Relaxed crystal structures

CdBe2Te3 (Fdd2), relaxed in r2SCAN+rVV10:
{"group": "Fdd2", "cell": {"a": 8.442, "b": 25.275, "c": 11.715}, "sites": [["Cd", "16b", 0.0046, 0.1712, 0], ["Be", "8a", 0, 0, -0.0005], ["Be", "8a", 0, 0, 0.4986], ["Be", "16b", 0.0005, 0.1648, 0.4979], ["Te", "16b", 0.0028, 0.2616, 0.1365], ["Te", "16b", 0.0226, 0.4231, 0.6222], ["Te", "16b", 0.0239, 0.0821, 0.6126]]}

ZnBe2Se3 (Fdd2), relaxed in r2SCAN+rVV10:
{"group": "Fdd2", "cell": {"a": 7.535, "b": 22.596, "c": 10.586}, "sites": [["Zn", "16b", 0.0017, 0.1694, 0], ["Be", "8a", 0, 0, 0.0001], ["Be", "8a", 0, 0, 0.4998], ["Be", "16b", 0.0005, 0.1655, 0.4993], ["Se", "16b", 0.0016, 0.2571, 0.1325], ["Se", "16b", 0.0147, 0.4208, 0.6233], ["Se", "16b", 0.015, 0.0826, 0.6179]]}

CdBe2S3 (Fdd2), relaxed in r2SCAN+rVV10:
{"group": "Fdd2", "cell": {"a": 7.407, "b": 22.149, "c": 10.15}, "sites": [["Cd", "16b", 0.0062, 0.1723, 0], ["Be", "8a", 0, 0, 0.0005], ["Be", "8a", 0, 0, 0.4983], ["Be", "16b", 0.0018, 0.1647, 0.4967], ["S", "16b", 0.0035, 0.2646, 0.1397], ["S", "16b", 0.029, 0.4249, 0.6212], ["S", "16b", 0.0304, 0.0819, 0.6087]]}

HgBe2Se3 (Fdd2), relaxed in r2SCAN+rVV10:
{"group": "Fdd2", "cell": {"a": 7.803, "b": 23.329, "c": 10.751}, "sites": [["Hg", "16b", 0.0087, 0.1724, 0], ["Be", "8a", 0, 0, -0.0004], ["Be", "8a", 0, 0, 0.4981], ["Be", "16b", 0.0017, 0.1647, 0.4974], ["Se", "16b", 0.0031, 0.2644, 0.1399], ["Se", "16b", 0.0279, 0.4247, 0.6216], ["Se", "16b", 0.0312, 0.0819, 0.6089]]}

HgBe2S3 (Fdd2), relaxed in r2SCAN+rVV10:
{"group": "Fdd2", "cell": {"a": 7.419, "b": 22.166, "c": 10.169}, "sites": [["Hg", "16b", 0.01, 0.1725, 0], ["Be", "8a", 0, 0, -0.0003], ["Be", "8a", 0, 0, 0.4975], ["Be", "16b", 0.0023, 0.1647, 0.4965], ["S", "16b", 0.0034, 0.2654, 0.1404], ["S", "16b", 0.0303, 0.4256, 0.6211], ["S", "16b", 0.0334, 0.0818, 0.6071]]}
